Relaxed structures from a DFT study of these cases:
- an O vacancy with added F near the interface of amorphous Al2O3 on amorphous SiO2
- an O vacancy near the interface of amorphous Al2O3 on amorphous SiO2

They can include metastable forms and reference structures, such as a clean host or a free molecule. Learned potentials proposed many of the starting structures, and made any amorphous part.

A periodic cell (Al52FO148Si35, charge +1), relaxed in r2SCAN:
236
Lattice="11 0 0 0 11 0 0 0 24.3453" pbc="T T T"
Al 5.382 1.025 0.115
Al 2.495 2.9 0.148
Al 2.428 8.379 0.077
O 2.883 6.351 0.222
Si 7.115 7.422 0.274
O 1.035 1.942 0.356
Si 8.884 5.154 0.427
O 4.222 8.718 0.384
O 4.078 2.161 0.504
Al 5.978 4.819 0.595
O 2.391 10.284 0.594
Al 0.883 0.198 0.747
Al 10.507 2.798 0.839
O 9.433 1.525 1.185
O 7.634 4.361 1.159
O 6.048 6.546 1.193
Al 9.809 7.792 1.3
O 8.058 8.309 1.3
O 9.565 6.042 1.644
Al 3.847 10.038 1.614
O 5.16 0.215 1.732
O 1.864 7.988 1.719
O 2.624 3.676 1.786
Al 2.382 6.309 1.959
O 5.422 4.103 2.087
Al 4.165 2.933 2.183
O 10.906 3.53 2.401
O 0.629 10.85 2.499
Al 8.508 1.256 2.582
O 10.514 8.544 2.652
O 7.495 10.832 2.811
Al 5.42 6.772 2.938
Al 7.388 9.091 2.879
Al 1.271 9.181 2.899
Al 7.114 4.108 3.002
Al 10.328 5.143 2.988
O 1.174 5.518 2.954
O 5.781 8.459 3.001
O 7.092 2.275 3.107
Al 1.507 3.664 3.215
O 3.677 6.417 3.21
O 3.078 9.874 3.185
Al 5.928 0.865 3.275
O 4.417 1.986 3.642
O 8.753 4.41 3.686
Al 0.322 0.846 3.919
O 1.647 1.979 3.915
O 6.367 5.602 3.938
O 9.608 1.351 3.974
O 8.383 8.366 4.114
O 10.168 6.258 4.337
Al 10.204 7.998 4.367
O 2.744 4.055 4.46
O 1 8.523 4.537
Al 3.876 10.257 4.698
O 5.555 10.823 4.688
Al 3.03 5.737 4.814
Al 3.164 2.319 5.001
Al 9.422 2.348 5.424
O 10.869 3.33 5.4
Al 9.134 5.173 5.361
O 0.247 10.873 5.453
O 3.001 0.512 5.604
O 3.574 8.776 5.634
O 4.421 5.681 5.829
Al 6.231 5.927 5.775
Al 7.889 8.2 5.828
O 8.011 6.372 6.016
Al 1.889 8.301 5.998
O 8.386 3.628 6.056
O 7.985 10.026 6.122
Al 6.512 0.015 6.229
O 2.006 6.563 6.165
O 6.113 7.712 6.189
O 9.851 8.333 6.2
Al 9.705 10.405 6.457
Al 1.599 0.133 6.585
O 6.58 1.659 6.59
O 3.556 2.934 6.694
O 10.304 5.465 6.731
O 9.514 1.218 6.751
Al 4.738 8.509 6.919
Al 0.013 3.916 7.029
O 6.122 4.581 7.033
Al 7.125 3.153 7.165
Al 4.361 4.527 7.279
O 5.608 9.988 7.271
O 1.691 9.503 7.358
Al 9.831 6.905 7.629
O 1.277 1.445 7.694
O 1.584 4.216 7.676
Al 1.868 5.926 7.91
O 10.134 10.465 8.198
Al 10.526 1.3 8.347
Al 2.541 2.779 8.253
O 3.591 5.864 8.341
O 10.149 3.103 8.372
O 0.465 6.958 8.468
O 8.758 8.111 8.515
O 4 8.752 8.542
O 8.724 5.685 8.746
O 7.377 3.271 8.963
O 4.272 3.596 8.985
Al 2.433 9.395 9.019
Al 5.712 9.61 9.017
Al 8.938 9.699 9.237
Al 8.992 4.036 9.34
O 7.329 10.384 9.339
Al 7.74 6.986 9.404
O 6.221 7.912 9.625
O 5.066 0.132 9.722
O 1.934 2.713 9.935
Al 5.852 3.628 9.851
O 2.435 10.868 9.969
Al 3.753 5.318 10.132
O 1.774 5.451 10.114
O 10.842 1.026 10.183
Al 0.688 6.881 10.249
O 1.908 8.208 10.293
O 5.645 5.274 10.4
Al 6.676 0.643 10.534
Al 1.585 1.234 10.832
O 9.522 9.863 10.848
O 8.302 1.227 10.93
O 9.769 4.151 10.891
O 5.917 2.394 11.129
O 7.791 6.748 11.138
O 4.022 6.853 11.11
Al 4.036 10.843 11.114
Si 9.658 0.413 11.213
Al 1.519 3.952 11.245
Al 5.875 6.958 11.232
O 10.329 7.264 11.19
Si 2.963 7.984 11.59
O 3.317 4.152 11.679
O 3.733 9.315 11.843
O 5.823 10.908 11.958
O 3.07 0.965 12.085
O 0.94 2.385 12.193
Si 9.061 7.083 12.152
O 7.578 3.978 12.254
Si 9.159 4.291 12.387
O 0.891 5.006 12.521
Si 6.426 2.953 12.629
O 10.198 0.622 12.719
O 2.024 7.397 12.739
O 6.023 7.734 12.807
O 9.253 5.753 13.047
O 8.586 8.255 13.153
Si 10.782 2.018 13.314
O 5.294 3.865 13.345
Si 3.688 4.022 13.283
O 9.73 3.207 13.406
Si 6.09 0.224 13.526
O 6.85 1.677 13.537
Si 1.63 6.014 13.514
Si 3.228 1.097 13.722
Si 7.09 8.383 13.822
O 3.099 2.686 14.008
O 3.025 5.303 14.034
O 4.642 0.487 14.196
O 6.867 9.981 14.162
O 2.112 0.212 14.471
O 0.618 6.503 14.649
O 0.138 1.763 14.856
O 7.075 7.64 15.265
Si 1.047 0.668 15.609
Si 10.943 6.568 16.091
O 9.809 5.398 16.248
O 0.222 10.426 16.188
O 10.284 8.014 16.409
O 1.836 1.426 16.775
Si 6.937 7.708 16.867
O 1.129 6.314 17.137
O 5.474 7.17 17.3
O 7.17 9.264 17.34
Si 10.698 9.335 17.264
O 8.012 3.801 17.544
Si 8.8 5.239 17.517
O 8.138 1.04 17.555
O 7.892 6.569 17.551
O 1.638 3.839 17.802
O 3.362 8.434 17.978
Si 1.841 2.284 18.12
O 9.49 9.929 18.142
Si 7.979 10.47 18.105
Si 1.8 5.376 18.243
O 3.364 5.78 18.292
Si 4.268 7.135 18.338
O 0.817 8.935 18.334
Si 7.909 2.425 18.421
O 9.824 5.166 18.778
O 3.269 2.047 18.852
Si 2.257 9.032 18.994
O 0.699 1.708 19.138
O 6.439 2.185 19.089
O 2.546 10.564 19.319
O 7.219 10.693 19.537
O 8.931 2.585 19.702
O 1.022 5.621 19.659
F 9.886 7.386 19.735
Si 3.27 0.849 19.945
O 4.75 7.242 19.899
Si 6.283 0.908 20.096
Si 10.498 5.991 20.196
O 4.763 0.426 20.273
O 2.355 8.136 20.349
Si 0.736 1.564 20.763
O 9.432 4.93 20.974
Si 9.48 3.29 21.066
Si 3.668 7.522 21.081
O 2.311 1.362 21.183
O 10.872 0.344 21.346
O 0.037 2.912 21.329
O 6.667 1.361 21.569
O 0.043 6.52 21.728
O 3.349 6.199 21.937
O 10.088 8.997 22.005
O 4.296 8.626 22.082
O 8.611 2.819 22.342
Si 10.105 10.533 22.525
O 8.632 0.17 22.747
Si 0.043 7.853 22.657
Si 7.73 1.513 22.754
O 1.56 8.334 22.946
O 2.467 4.076 23.274
Si 3.413 5.366 23.314
Si 5.07 9.162 23.36
O 5.15 10.734 23.366
O 6.483 8.376 23.521
O 4.945 4.91 23.609
O 8.007 6.249 23.903
O 10.831 10.511 23.951
O 6.887 1.784 24.108
O 10.453 7.525 24.114
O 9.975 4.162 24.22

A periodic cell (Al52FO148Si35, net moment 1 μB), relaxed in r2SCAN:
236
Lattice="11 0 0 0 11 0 0 0 24.3453" pbc="T T T"
Al 5.48 1.058 0.074
Al 2.454 8.479 0.113
Al 2.532 2.867 0.16
O 2.929 6.328 0.285
Si 7.137 7.41 0.29
O 1.053 1.935 0.358
Si 8.895 5.133 0.442
O 4.254 8.757 0.418
O 4.149 2.167 0.483
Al 5.989 4.811 0.631
O 2.439 10.345 0.63
Al 0.898 0.207 0.781
Al 10.523 2.783 0.853
O 9.464 1.498 1.206
O 7.643 4.353 1.18
O 6.069 6.54 1.214
Al 9.837 7.771 1.325
O 8.084 8.298 1.313
Al 3.898 10.09 1.641
O 5.23 0.253 1.716
O 9.584 6.015 1.656
O 1.89 8.03 1.736
O 2.655 3.605 1.801
Al 2.396 6.352 1.985
O 5.44 4.093 2.123
Al 4.205 2.898 2.19
O 10.934 3.525 2.404
O 0.641 10.858 2.53
Al 8.534 1.248 2.6
O 10.524 8.542 2.675
O 7.523 10.822 2.834
Al 7.413 9.082 2.891
Al 1.28 9.197 2.926
Al 7.14 4.104 3.032
Al 10.34 5.126 3.014
O 1.208 5.516 2.958
Al 5.436 6.776 2.962
O 5.801 8.464 3.006
O 7.11 2.263 3.113
Al 1.538 3.659 3.208
O 3.692 6.441 3.237
O 3.111 9.903 3.201
Al 5.956 0.858 3.295
O 4.432 1.962 3.66
O 8.772 4.376 3.705
O 1.659 1.98 3.937
Al 0.329 0.858 3.952
O 9.614 1.343 3.997
O 6.374 5.602 3.964
O 8.388 8.351 4.131
O 10.187 6.247 4.352
Al 10.212 7.978 4.383
O 2.77 4.055 4.459
O 1.008 8.529 4.551
Al 3.886 10.259 4.73
O 5.568 10.815 4.704
Al 3.028 5.738 4.818
Al 3.162 2.317 5.014
Al 9.403 2.351 5.437
O 10.858 3.309 5.429
Al 9.143 5.163 5.367
O 0.247 10.87 5.475
O 3.003 0.505 5.634
O 3.563 8.766 5.644
Al 6.225 5.914 5.797
Al 7.885 8.189 5.84
O 4.405 5.7 5.86
O 8.015 6.363 6.049
Al 1.879 8.298 6.013
O 8.354 3.624 6.068
O 7.971 10.011 6.149
O 1.984 6.558 6.165
O 6.108 7.7 6.193
O 9.85 8.329 6.211
Al 6.5 0.002 6.26
Al 9.696 10.398 6.464
Al 1.596 0.125 6.609
O 6.55 1.64 6.647
O 3.522 2.935 6.702
O 9.489 1.207 6.758
O 10.3 5.452 6.754
Al 4.716 8.467 6.929
Al 10.984 3.898 7.048
O 6.088 4.571 7.059
Al 7.104 3.146 7.18
Al 4.319 4.527 7.293
O 5.566 9.963 7.266
O 1.668 9.489 7.375
Al 9.803 6.888 7.626
O 1.255 1.43 7.719
O 1.549 4.204 7.701
Al 1.813 5.919 7.892
O 10.104 10.452 8.21
Al 2.512 2.775 8.273
Al 10.496 1.284 8.355
O 10.117 3.082 8.389
O 3.523 5.849 8.367
O 0.434 6.963 8.478
O 8.735 8.097 8.517
O 3.955 8.723 8.552
O 8.716 5.669 8.776
O 7.349 3.282 8.982
O 4.218 3.573 8.984
Al 2.384 9.355 9.046
Al 5.67 9.59 9.005
Al 8.896 9.689 9.235
O 7.28 10.369 9.333
Al 8.976 4.019 9.365
Al 7.728 6.969 9.408
O 6.186 7.872 9.551
O 5.005 0.089 9.721
Al 5.799 3.639 9.829
O 1.876 2.703 9.952
O 2.38 10.84 9.981
O 10.789 1.007 10.198
Al 3.654 5.31 10.157
O 1.69 5.435 10.165
Al 0.615 6.865 10.262
O 1.825 8.197 10.346
O 5.553 5.275 10.392
Al 6.615 0.635 10.517
Al 1.539 1.217 10.836
O 8.243 1.208 10.931
O 9.801 4.124 10.906
O 9.463 9.841 10.853
O 5.867 2.398 11.098
O 7.718 6.714 11.141
O 3.925 6.858 11.129
Al 5.782 6.971 11.142
Al 3.977 10.808 11.124
Si 9.598 0.39 11.218
O 10.249 7.234 11.207
Al 1.439 3.934 11.274
O 3.259 4.136 11.677
Si 2.858 7.967 11.667
O 3.585 9.326 11.919
O 5.742 10.938 11.951
O 3.054 0.989 12.061
O 0.888 2.337 12.216
O 7.572 3.964 12.177
Si 8.979 7.045 12.169
Si 9.152 4.263 12.389
Si 6.397 2.975 12.578
O 0.853 4.932 12.609
O 5.92 7.946 12.576
O 10.123 0.591 12.732
O 1.928 7.35 12.825
O 9.209 5.72 13.063
O 8.475 8.188 13.193
Si 10.726 1.974 13.332
O 5.279 3.896 13.298
Si 3.668 4.016 13.268
O 9.674 3.168 13.425
Si 6.047 0.279 13.505
O 6.806 1.722 13.515
Si 1.591 5.936 13.601
Si 3.195 1.096 13.697
Si 6.935 8.467 13.691
O 3.087 2.682 14.005
O 3.046 5.295 14.041
O 6.899 10.065 14.082
O 4.606 0.497 14.204
O 2.065 0.184 14.391
O 0.089 1.704 14.873
O 0.64 6.236 14.85
O 6.524 7.738 15.068
Si 1.013 0.579 15.565
O 0.195 10.308 16.095
Si 0.124 6.383 16.362
O 10.419 7.834 16.505
O 7.903 6.299 16.579
Si 6.916 7.593 16.611
O 1.845 1.279 16.738
O 10.146 5.179 16.862
O 7.404 9.071 17.128
Si 10.807 9.221 17.241
O 8.149 3.532 17.272
O 1.425 6.29 17.305
O 8.269 0.82 17.4
Si 8.615 5.1 17.396
O 5.713 7.046 17.52
O 1.889 3.731 17.701
O 3.556 8.316 18.047
Si 8.108 10.274 17.983
Si 1.981 2.17 18.055
Si 8.054 2.225 18.235
O 1.023 8.943 18.221
O 9.62 9.768 18.178
Si 2.065 5.215 18.309
O 3.622 5.631 18.411
Si 4.455 7.028 18.482
O 3.425 1.877 18.729
O 6.598 2.001 18.942
O 8.207 5.636 18.89
Si 2.399 8.936 18.991
O 0.858 1.659 19.123
F 10.447 7.021 19.439
O 2.661 10.451 19.398
O 7.279 10.481 19.372
O 9.105 2.425 19.487
O 1.291 5.255 19.742
Si 3.418 0.762 19.905
Si 6.425 0.74 19.962
O 4.854 7.202 20.051
O 4.903 0.306 20.197
O 2.393 8.01 20.334
Si 10.95 5.878 20.401
O 9.777 4.764 20.512
Si 0.904 1.46 20.745
Si 9.6 3.196 20.843
O 2.501 1.37 21.13
Si 3.701 7.492 21.157
O 0.176 0.154 21.326
O 0.075 2.71 21.339
O 6.837 1.163 21.429
O 0.177 6.502 21.85
O 3.363 6.181 22.009
O 10.136 8.951 22.044
O 8.579 2.922 22.074
O 4.285 8.646 22.127
Si 10.265 10.505 22.508
Si 7.842 1.562 22.601
O 8.882 0.326 22.665
Si 0.135 7.856 22.73
O 1.642 8.371 22.974
O 2.476 4.065 23.309
Si 3.43 5.349 23.38
Si 5.098 9.172 23.383
O 5.216 10.74 23.366
O 6.498 8.36 23.537
O 4.965 4.88 23.642
O 6.958 1.822 23.939
O 8.036 6.243 23.92
O 10.907 10.462 23.974
O 9.947 4.113 24.21
O 10.542 7.512 24.176

A periodic cell (Al52FO148Si35, charge -1), relaxed in r2SCAN:
236
Lattice="11 0 0 0 11 0 0 0 24.3453" pbc="T T T"
Al 2.425 8.336 0.042
Al 5.374 0.949 0.124
Al 2.509 2.835 0.147
O 2.932 6.272 0.222
Si 7.142 7.361 0.259
O 1.051 1.875 0.367
Si 8.933 5.115 0.428
O 4.221 8.649 0.383
O 4.084 2.092 0.523
Al 6.048 4.745 0.614
O 2.401 10.24 0.601
Al 0.888 0.138 0.768
Al 10.533 2.758 0.84
O 9.451 1.496 1.185
O 7.695 4.297 1.176
O 6.082 6.483 1.19
Al 9.873 7.733 1.233
O 8.104 8.255 1.263
Al 3.856 9.966 1.607
O 5.163 0.144 1.744
O 9.568 6.001 1.669
O 1.878 7.937 1.697
O 2.647 3.631 1.783
Al 2.406 6.26 1.938
O 5.469 4.042 2.106
Al 4.19 2.893 2.179
O 10.939 3.499 2.398
O 0.652 10.809 2.524
Al 8.521 1.218 2.569
O 10.533 8.491 2.615
Al 7.424 9.045 2.83
O 7.512 10.787 2.789
Al 5.445 6.725 2.919
Al 1.281 9.131 2.879
Al 7.156 4.058 3.018
Al 10.341 5.1 3.006
O 1.215 5.489 2.978
O 5.818 8.411 2.972
O 7.107 2.219 3.128
Al 1.531 3.634 3.21
O 3.701 6.387 3.192
O 3.091 9.812 3.183
Al 5.941 0.812 3.263
O 4.428 1.939 3.638
O 8.784 4.327 3.711
Al 0.334 0.822 3.921
O 1.66 1.952 3.926
O 6.387 5.57 3.935
O 9.621 1.321 3.964
O 8.399 8.355 4.097
O 10.179 6.231 4.334
Al 10.207 7.96 4.338
O 2.778 4.023 4.45
O 0.995 8.503 4.525
Al 3.876 10.226 4.693
O 5.558 10.782 4.681
Al 3.018 5.718 4.785
Al 3.177 2.291 4.994
Al 9.415 2.372 5.378
O 10.869 3.341 5.384
Al 9.144 5.162 5.356
O 0.252 10.852 5.454
O 3.01 0.482 5.607
O 3.563 8.753 5.638
O 4.409 5.685 5.812
Al 6.228 5.913 5.756
Al 7.89 8.19 5.804
O 8.009 6.365 6.002
Al 1.873 8.282 5.99
O 8.374 3.624 6.068
O 7.977 10.017 6.11
O 1.989 6.545 6.154
O 6.11 7.699 6.181
O 9.844 8.32 6.187
Al 6.501 10.998 6.224
Al 9.696 10.413 6.429
Al 1.6 0.115 6.582
O 6.549 1.638 6.604
O 9.507 1.228 6.709
O 3.557 2.918 6.685
O 10.296 5.465 6.747
Al 4.727 8.478 6.92
Al 0.007 3.921 7.007
O 6.103 4.572 7.016
Al 7.103 3.138 7.146
Al 4.341 4.535 7.259
O 5.592 9.966 7.258
O 1.675 9.484 7.355
Al 9.806 6.911 7.611
O 1.268 1.44 7.674
O 1.581 4.214 7.654
Al 1.843 5.925 7.907
Al 2.533 2.779 8.225
O 10.108 10.476 8.174
Al 10.506 1.308 8.307
O 3.574 5.883 8.325
O 10.14 3.109 8.352
O 0.442 6.973 8.463
O 8.737 8.125 8.506
O 3.978 8.75 8.54
O 8.676 5.704 8.725
O 7.361 3.278 8.945
O 4.263 3.619 8.965
Al 2.408 9.379 9.019
Al 5.684 9.62 9.004
Al 8.912 9.717 9.217
Al 8.973 4.056 9.294
O 7.301 10.403 9.32
Al 7.714 7.006 9.395
O 6.194 7.93 9.616
O 5.031 0.138 9.702
Al 5.84 3.657 9.825
O 1.932 2.726 9.901
O 2.401 10.867 9.946
O 10.814 1.043 10.145
Al 3.736 5.339 10.112
O 1.749 5.463 10.082
Al 0.656 6.887 10.244
O 1.878 8.209 10.31
O 5.626 5.304 10.376
Al 6.645 0.661 10.511
Al 1.558 1.253 10.792
O 9.745 4.208 10.844
O 9.502 9.883 10.825
O 8.273 1.241 10.917
O 5.886 2.41 11.093
O 7.765 6.779 11.129
O 3.99 6.865 11.12
Al 4 10.849 11.098
Si 9.635 0.432 11.186
Al 1.51 3.98 11.221
Al 5.848 6.985 11.227
O 10.3 7.289 11.181
O 3.309 4.168 11.644
Si 2.924 7.988 11.621
O 3.692 9.329 11.843
O 5.781 10.933 11.934
O 3.029 0.982 12.05
O 0.908 2.432 12.117
Si 9.032 7.115 12.146
O 7.535 4.013 12.179
Si 9.115 4.333 12.331
O 0.894 5.025 12.514
Si 6.404 2.975 12.587
O 10.201 0.657 12.681
O 1.991 7.412 12.783
O 5.995 7.769 12.794
O 9.222 5.776 13.024
O 8.552 8.282 13.147
Si 10.758 2.08 13.244
O 9.655 3.218 13.323
O 5.28 3.883 13.313
Si 3.675 4.037 13.251
Si 6.047 0.255 13.502
O 6.816 1.704 13.503
Si 1.615 6.005 13.551
Si 3.173 1.11 13.694
Si 7.056 8.418 13.821
O 3.074 2.703 13.963
O 3.046 5.32 14.006
O 6.841 10.024 14.128
O 4.595 0.507 14.163
O 2.042 0.231 14.411
O 0.183 1.918 14.764
O 0.656 6.384 14.76
O 7.016 7.711 15.267
Si 0.897 0.667 15.496
O 10.842 10.5 15.79
Si 0.046 6.496 16.248
O 9.808 5.455 16.445
O 10.525 8 16.502
O 1.6 1.279 16.776
Si 6.855 7.8 16.879
Si 10.813 9.49 17.093
O 1.222 6.079 17.253
O 5.358 7.342 17.27
O 7.2 9.353 17.319
O 7.745 6.624 17.548
O 8.222 1.117 17.603
O 1.906 3.587 17.827
Si 8.848 5.47 17.761
O 1.235 9.698 17.76
O 8.242 3.938 17.959
O 3.098 8.194 18.042
O 9.584 9.941 18.062
Si 8.086 10.514 18.093
Si 1.87 2.018 18.155
Si 1.943 5.12 18.32
O 3.489 5.607 18.368
Si 4.208 7.087 18.37
Si 8.045 2.438 18.594
O 3.293 1.523 18.734
O 9.736 6.027 18.995
Si 1.934 8.816 19.047
O 6.548 2.179 19.212
O 0.763 1.599 19.282
F 0.421 8.175 19.291
O 7.373 10.689 19.558
O 1.094 5.135 19.713
O 2.497 10.171 19.819
O 9.076 2.325 19.866
O 4.85 7.213 19.879
Si 3.318 0.508 20.007
Si 6.359 0.834 20.133
O 4.876 0.232 20.234
Si 10.67 5.681 20.277
O 2.387 7.797 20.369
Si 0.882 1.365 20.895
O 9.68 4.628 21.022
Si 3.742 7.408 21.06
O 2.484 1.276 21.229
Si 9.613 3.063 21.219
O 0.076 0.101 21.488
O 10.978 6.659 21.498
O 6.664 1.251 21.645
O 0.125 2.606 21.6
O 3.546 6.078 21.961
O 4.303 8.548 22.084
O 9.967 8.906 22.128
O 8.618 2.738 22.456
Si 0.036 7.783 22.62
Si 10.132 10.426 22.619
O 8.687 0.128 22.78
Si 7.74 1.431 22.815
O 1.534 8.287 22.949
O 2.489 4.013 23.28
Si 3.48 5.272 23.332
Si 5.068 9.088 23.35
O 5.133 10.661 23.383
O 6.491 8.318 23.525
O 4.982 4.749 23.667
O 8.009 6.168 23.897
O 10.493 7.29 24.071
O 10.778 10.361 24.095
O 6.898 1.68 24.178
O 10.037 4.135 24.23

A periodic cell (Al52FO148Si35, charge -1), relaxed in r2SCAN:
236
Lattice="11 0 0 0 11 0 0 0 24.3453" pbc="T T T"
Al 2.381 8.366 0.01
Al 5.332 0.973 0.099
Al 2.49 2.89 0.116
O 2.877 6.321 0.183
Si 7.11 7.41 0.218
O 4.182 8.67 0.303
O 1.037 1.929 0.359
Si 8.907 5.162 0.394
O 4.055 2.13 0.499
Al 6.014 4.794 0.568
O 2.393 10.274 0.591
Al 0.898 0.192 0.768
Al 10.513 2.805 0.828
O 7.666 4.348 1.138
O 9.424 1.551 1.175
O 6.058 6.53 1.158
Al 9.842 7.794 1.191
O 8.069 8.308 1.225
O 9.553 6.059 1.625
Al 3.851 9.964 1.582
O 5.139 0.164 1.717
O 1.853 7.975 1.672
O 2.632 3.691 1.752
Al 2.383 6.295 1.908
O 5.444 4.087 2.064
Al 4.167 2.935 2.153
O 10.917 3.542 2.387
O 0.638 10.852 2.517
Al 8.501 1.261 2.561
O 10.507 8.533 2.584
Al 7.398 9.085 2.805
O 7.491 10.828 2.773
O 1.192 5.532 2.949
Al 5.428 6.764 2.889
O 5.784 8.458 2.927
Al 1.262 9.171 2.856
Al 7.133 4.099 2.982
Al 10.318 5.153 2.968
O 7.082 2.262 3.106
Al 5.918 0.849 3.237
Al 1.515 3.678 3.18
O 3.685 6.425 3.162
O 3.079 9.834 3.16
O 4.407 1.977 3.61
O 8.759 4.383 3.674
Al 0.32 0.864 3.918
O 1.648 1.993 3.891
O 6.36 5.607 3.912
O 9.598 1.345 3.961
O 8.369 8.379 4.071
O 10.162 6.266 4.312
Al 10.185 7.994 4.309
O 2.764 4.061 4.42
O 0.971 8.542 4.5
Al 3.858 10.264 4.667
O 5.541 10.824 4.665
Al 3.02 5.751 4.755
Al 3.152 2.328 4.973
Al 9.125 5.186 5.328
Al 9.404 2.369 5.396
O 10.868 3.312 5.403
O 0.242 10.889 5.452
O 2.987 0.516 5.583
O 3.547 8.787 5.611
Al 6.21 5.935 5.741
O 4.392 5.707 5.809
Al 7.877 8.211 5.785
O 8.364 3.643 6.042
O 7.993 6.383 5.993
Al 1.857 8.321 5.961
O 1.981 6.579 6.106
O 6.093 7.724 6.147
O 7.962 10.036 6.098
Al 6.489 0.026 6.213
O 9.83 8.345 6.163
Al 9.685 10.424 6.426
Al 1.592 0.142 6.582
O 6.545 1.663 6.611
O 9.484 1.231 6.727
O 3.516 2.95 6.67
O 10.292 5.476 6.713
Al 4.713 8.508 6.889
Al 10.979 3.923 7.014
O 6.09 4.591 7.006
Al 7.107 3.167 7.146
O 5.577 9.989 7.243
Al 4.326 4.541 7.253
O 1.675 9.504 7.347
Al 9.809 6.91 7.599
O 1.263 1.45 7.694
O 1.546 4.23 7.674
Al 1.835 5.943 7.823
O 10.109 10.474 8.17
Al 10.501 1.308 8.323
Al 2.515 2.801 8.251
O 3.533 5.871 8.33
O 10.122 3.107 8.36
O 0.463 6.972 8.436
O 8.738 8.119 8.489
O 3.973 8.744 8.518
O 8.714 5.695 8.737
O 7.359 3.31 8.946
O 4.244 3.6 8.948
Al 2.407 9.379 9.021
Al 5.681 9.611 8.986
Al 8.908 9.712 9.204
Al 8.986 4.049 9.341
O 7.295 10.396 9.299
Al 7.726 6.993 9.386
O 6.202 7.918 9.592
O 5.02 0.114 9.702
Al 5.818 3.662 9.809
O 1.912 2.732 9.938
O 2.401 10.859 9.966
Al 3.689 5.341 10.138
O 10.818 1.039 10.161
O 1.735 5.452 10.171
Al 0.671 6.878 10.219
O 1.876 8.209 10.318
O 5.59 5.301 10.369
Al 6.639 0.658 10.489
Al 1.564 1.246 10.819
O 9.499 9.875 10.809
O 8.272 1.235 10.883
O 9.821 4.165 10.876
O 5.9 2.417 11.075
O 7.757 6.73 11.114
O 3.977 6.873 11.133
O 10.29 7.25 11.122
Al 4.003 10.83 11.115
Si 9.628 0.422 11.181
Al 5.837 6.983 11.201
Al 1.492 3.967 11.295
O 3.313 4.155 11.662
Si 2.898 7.979 11.654
O 3.657 9.327 11.885
O 5.783 10.942 11.922
O 3.062 0.985 12.068
Si 9.042 7.081 12.108
O 0.917 2.368 12.193
O 7.606 3.989 12.155
Si 9.184 4.302 12.367
Si 6.441 2.987 12.558
O 0.914 4.959 12.648
O 10.152 0.626 12.693
O 6.017 7.832 12.727
O 1.96 7.381 12.806
O 9.256 5.767 13.021
O 8.593 8.292 13.062
Si 10.757 2.004 13.314
O 5.328 3.904 13.284
Si 3.719 4.052 13.26
O 9.706 3.2 13.392
Si 6.089 0.28 13.479
O 6.86 1.721 13.473
Si 1.646 5.982 13.641
Si 3.228 1.128 13.708
Si 7.105 8.462 13.733
O 3.127 2.718 13.984
O 3.124 5.346 14.016
O 6.927 10.064 14.068
O 4.654 0.526 14.172
O 2.126 0.242 14.461
O 0.119 1.724 14.845
O 0.768 6.34 14.918
O 7.09 7.761 15.172
Si 1.014 0.608 15.598
O 0.199 10.31 16.049
Si 0.081 6.448 16.391
O 9.817 5.418 16.517
O 10.399 7.936 16.515
Si 6.881 7.922 16.764
O 1.707 1.241 16.871
O 5.371 7.543 17.114
O 7.168 9.496 17.185
Si 10.704 9.331 17.251
O 1.123 6.212 17.548
O 7.711 6.727 17.455
O 8.177 1.242 17.605
O 1.768 3.717 17.624
Si 8.783 5.564 17.762
O 3.434 5.894 17.886
O 8.139 4.053 17.982
O 3.268 8.582 17.975
O 9.476 10.022 18.032
Si 7.996 10.634 18.035
Si 1.875 2.217 18.138
Si 4.202 7.249 18.161
O 0.74 9.094 18.445
Si 2.047 5.108 18.496
Si 7.995 2.559 18.61
O 3.314 1.81 18.766
O 9.536 6.199 19.049
Si 2.191 9.019 19.081
O 6.511 2.282 19.24
O 0.774 1.772 19.281
O 7.268 10.758 19.495
F 3.036 4.433 19.659
O 0.833 5.096 19.693
O 4.723 7.247 19.742
O 2.518 10.454 19.696
O 9.032 2.457 19.881
Si 3.318 0.8 20.018
Si 6.333 0.933 20.138
O 4.832 0.399 20.283
Si 10.515 5.755 20.264
O 2.304 7.934 20.292
Si 0.849 1.564 20.896
Si 3.694 7.451 20.975
O 9.512 4.781 21.105
Si 9.528 3.206 21.247
O 2.449 1.458 21.26
O 10.913 6.844 21.373
O 0.086 0.266 21.49
O 0.049 2.769 21.613
O 6.684 1.278 21.651
O 3.445 6.183 21.928
O 4.301 8.606 21.963
O 9.971 9.056 22.073
O 8.545 2.847 22.487
Si 10.994 7.892 22.562
Si 10.153 10.556 22.609
O 8.711 0.243 22.816
Si 7.723 1.508 22.84
O 1.512 8.345 22.897
O 2.465 4.063 23.246
Si 3.434 5.335 23.281
Si 5.028 9.121 23.273
O 5.095 10.695 23.341
O 6.451 8.349 23.471
O 4.949 4.847 23.614
O 7.985 6.217 23.864
O 10.444 7.391 24.008
O 10.798 10.428 24.079
O 6.852 1.723 24.188
O 10.028 4.188 24.22
